Relaxed surfaces of SbTeLa2 (R-3m)

Miller indices refer to the conventional cell with roughly a = 4.5 Å, c = 22.1 Å. A slab's termination, or an adsorbate's site, needn't be the most stable one. Unless it was free, the lattice is the bulk crystal's, which may come from another functional.

A (10-14) slab (8 La, 4 Sb and 4 Te atoms), relaxed in LDA:
16
Lattice="4.5129 0 0 0 9.0076 0 0 0 25.258" pbc="T T F"
Te 2.256 2.245 7.738
Sb 2.256 6.733 7.761
La 0 4.542 8
La 0 8.944 8.005
La 2.256 6.788 11.018
Sb 0 0.001 11.06
La 2.256 2.215 11.051
Te 0 4.498 11.069
La 0 0.046 14.207
Sb 2.256 2.26 14.198
La 0 4.481 14.24
Te 2.256 6.77 14.189
La 2.256 2.324 17.253
La 2.256 6.726 17.258
Te 0 0.016 17.52
Sb 0 4.536 17.496

A (10-14) slab with Te2 beyond the crystal's formula (12 La, 6 Sb and 8 Te atoms), relaxed in LDA:
26
Lattice="4.5129 0 0 0 18.0152 0 0 0 25.258" pbc="T T F"
Te 2.256 2.447 7.845
La 0 4.56 7.894
Sb 2.256 6.797 7.857
Te 2.256 11.181 7.945
La 0 9.049 7.976
La 2.256 2.127 10.922
Te 0 4.484 11.032
La 2.256 6.807 11.022
La 2.256 11.255 11.017
Te 0 13.559 11.013
Sb 0 17.933 11
Sb 0 9.014 11.123
La 2.256 15.807 11.105
Sb 2.256 2.254 14.135
La 0 0.013 14.241
La 0 4.461 14.236
Te 2.256 6.785 14.226
La 0 13.477 14.153
Te 2.256 15.725 14.245
La 0 9.141 14.336
Sb 2.256 11.351 14.258
Te 0 0.088 17.313
La 2.256 2.219 17.282
Sb 0 4.471 17.401
La 2.256 6.708 17.364
Te 0 8.821 17.413
